Relaxed structures: P63/mmc BN(0001) on Immm CsO(011)

8 cells of BN(0001) on 2 of CsO(011), with [1-100] along [100]; the film is strained by −1.2% and −1.7% in the plane and −0.9% along its normal. The learned potential PET-MAD placed the film on the substrate, for up to three pairs of terminations. DFT then relaxed up to 6 Å on each side of the interface, with the rest of the substrate held and the rest of the film rigid, and the same atoms of each slab alone.

The interface (48 B, 16 Cs, 48 N and 16 O atoms), relaxed in r2SCAN+rVV10:
128
Lattice="4.2807 0 0 0 9.8374 0 0 0 50.4" pbc="T T F"
Cs 4.264 1.579 6.78
Cs 2.123 6.498 6.78
O 4.261 4.653 7.503
O 2.12 9.572 7.503
O 2.122 0.745 8.619
O 4.262 5.663 8.619
Cs 2.127 3.758 9.262
Cs 4.268 8.676 9.262
Cs 2.14 0.898 11.724
Cs 0 5.817 11.724
O 2.14 3.91 12.36
O 0 8.829 12.36
O 2.14 4.888 13.506
O 0 9.807 13.506
Cs 0 2.982 14.142
Cs 2.14 7.901 14.142
Cs 0 0.122 16.582
Cs 2.14 5.04 16.582
O 0 3.135 17.217
O 2.14 8.053 17.217
O 0 4.112 18.363
O 2.14 9.031 18.363
Cs 2.14 2.206 18.999
Cs 0 7.125 18.999
Cs 0.005 4.256 21.444
Cs 2.14 9.178 21.444
O 2.147 2.329 22.102
O 4.278 7.251 22.098
O 2.147 3.359 23.186
O 4.278 8.277 23.186
Cs 0.005 1.465 23.857
Cs 2.134 6.384 23.852
N 1.057 0.727 27.206
B 2.483 0.727 27.206
B 0.343 1.958 27.241
N 3.198 1.957 27.229
N 1.057 3.186 27.242
B 2.482 3.187 27.228
B 0.342 4.415 27.232
N 3.198 4.417 27.234
N 1.057 5.646 27.22
B 2.483 5.645 27.234
B 0.343 6.877 27.2
N 3.198 6.875 27.206
N 1.059 8.105 27.175
B 2.483 8.106 27.182
B 0.343 9.333 27.178
N 3.199 9.336 27.173
B 1.037 0.733 30.483
N 2.462 0.733 30.482
N 0.322 1.963 30.492
B 3.178 1.962 30.492
B 1.038 3.192 30.498
N 2.463 3.192 30.5
N 0.323 4.422 30.499
B 3.178 4.422 30.498
B 1.037 5.651 30.491
N 2.463 5.652 30.491
N 0.323 6.881 30.481
B 3.178 6.881 30.482
B 1.038 8.111 30.476
N 2.463 8.111 30.474
N 0.322 9.341 30.474
B 3.178 9.341 30.476
N 1.04 0.738 33.779
B 2.466 0.738 33.78
B 0.325 1.968 33.78
N 3.181 1.967 33.779
N 1.04 3.197 33.779
B 2.466 3.197 33.78
B 0.325 4.427 33.78
N 3.181 4.427 33.779
N 1.04 5.656 33.779
B 2.466 5.657 33.78
B 0.325 6.886 33.78
N 3.181 6.886 33.779
N 1.04 8.116 33.779
B 2.466 8.116 33.78
B 0.325 9.345 33.78
N 3.181 9.345 33.779
B 1.038 0.739 36.987
N 2.463 0.739 36.987
N 0.323 1.969 36.987
B 3.178 1.969 36.987
B 1.038 3.198 36.987
N 2.463 3.198 36.987
N 0.323 4.428 36.987
B 3.178 4.428 36.987
B 1.038 5.658 36.987
N 2.463 5.658 36.987
N 0.323 6.887 36.987
B 3.178 6.887 36.987
B 1.038 8.117 36.987
N 2.463 8.117 36.987
N 0.323 9.347 36.987
B 3.178 9.347 36.987
N 1.04 0.721 40.312
B 2.465 0.721 40.312
B 0.325 1.95 40.312
N 3.18 1.95 40.312
N 1.04 3.18 40.312
B 2.465 3.18 40.312
B 0.325 4.41 40.312
N 3.18 4.41 40.312
N 1.04 5.639 40.312
B 2.465 5.639 40.312
B 0.325 6.869 40.312
N 3.18 6.869 40.312
N 1.04 8.099 40.312
B 2.465 8.099 40.312
B 0.325 9.328 40.312
N 3.18 9.328 40.312
B 1.043 0.736 43.598
N 2.468 0.736 43.594
N 0.328 1.966 43.594
B 3.183 1.966 43.598
B 1.043 3.195 43.598
N 2.468 3.195 43.594
N 0.328 4.425 43.594
B 3.183 4.425 43.598
B 1.043 5.654 43.598
N 2.468 5.655 43.594
N 0.328 6.884 43.594
B 3.183 6.884 43.598
B 1.043 8.114 43.598
N 2.468 8.114 43.594
N 0.328 9.344 43.594
B 3.183 9.344 43.598

The strained slab of P63/mmc BN(0001) alone (48 B and 48 N atoms), relaxed in r2SCAN+rVV10:
96
Lattice="4.2807 0 0 0 9.8374 0 0 0 30.24" pbc="T T F"
N 1.056 0.728 6.903
B 2.481 0.728 6.9
B 0.341 1.958 6.902
N 3.196 1.958 6.904
N 1.056 3.188 6.905
B 2.481 3.188 6.903
B 0.341 4.418 6.904
N 3.196 4.417 6.906
N 1.056 5.647 6.907
B 2.481 5.647 6.904
B 0.341 6.877 6.903
N 3.196 6.877 6.905
N 1.055 8.107 6.904
B 2.481 8.106 6.901
B 0.341 9.336 6.9
N 3.196 9.336 6.903
B 1.039 0.733 10.202
N 2.465 0.733 10.202
N 0.324 1.963 10.202
B 3.179 1.963 10.202
B 1.039 3.193 10.203
N 2.465 3.193 10.203
N 0.324 4.422 10.203
B 3.179 4.422 10.203
B 1.039 5.652 10.203
N 2.464 5.651 10.203
N 0.324 6.881 10.203
B 3.179 6.881 10.203
B 1.039 8.111 10.203
N 2.465 8.111 10.202
N 0.324 9.341 10.202
B 3.179 9.341 10.202
N 1.041 0.739 13.521
B 2.466 0.74 13.521
B 0.325 1.969 13.521
N 3.181 1.969 13.521
N 1.041 3.199 13.521
B 2.466 3.199 13.521
B 0.325 4.429 13.521
N 3.181 4.428 13.521
N 1.041 5.658 13.521
B 2.466 5.658 13.521
B 0.325 6.888 13.521
N 3.181 6.888 13.521
N 1.041 8.117 13.521
B 2.466 8.118 13.521
B 0.325 9.347 13.521
N 3.181 9.347 13.521
B 1.038 0.741 16.728
N 2.463 0.741 16.729
N 0.323 1.97 16.729
B 3.178 1.971 16.728
B 1.038 3.2 16.728
N 2.463 3.2 16.729
N 0.323 4.43 16.729
B 3.178 4.43 16.728
B 1.038 5.66 16.728
N 2.463 5.66 16.729
N 0.323 6.889 16.729
B 3.178 6.889 16.728
B 1.038 8.119 16.728
N 2.463 8.119 16.729
N 0.323 9.349 16.729
B 3.178 9.349 16.728
N 1.04 0.723 20.053
B 2.465 0.723 20.053
B 0.325 1.952 20.053
N 3.181 1.952 20.053
N 1.04 3.182 20.053
B 2.465 3.182 20.053
B 0.325 4.412 20.053
N 3.181 4.412 20.053
N 1.04 5.641 20.053
B 2.465 5.641 20.053
B 0.325 6.871 20.053
N 3.181 6.871 20.053
N 1.04 8.101 20.053
B 2.465 8.101 20.053
B 0.325 9.33 20.053
N 3.181 9.33 20.053
B 1.043 0.738 23.34
N 2.468 0.738 23.336
N 0.328 1.968 23.336
B 3.183 1.967 23.34
B 1.043 3.197 23.34
N 2.468 3.197 23.336
N 0.328 4.427 23.336
B 3.183 4.427 23.34
B 1.043 5.656 23.34
N 2.468 5.657 23.336
N 0.328 6.886 23.336
B 3.183 6.886 23.34
B 1.043 8.116 23.34
N 2.468 8.116 23.336
N 0.328 9.345 23.336
B 3.183 9.345 23.34
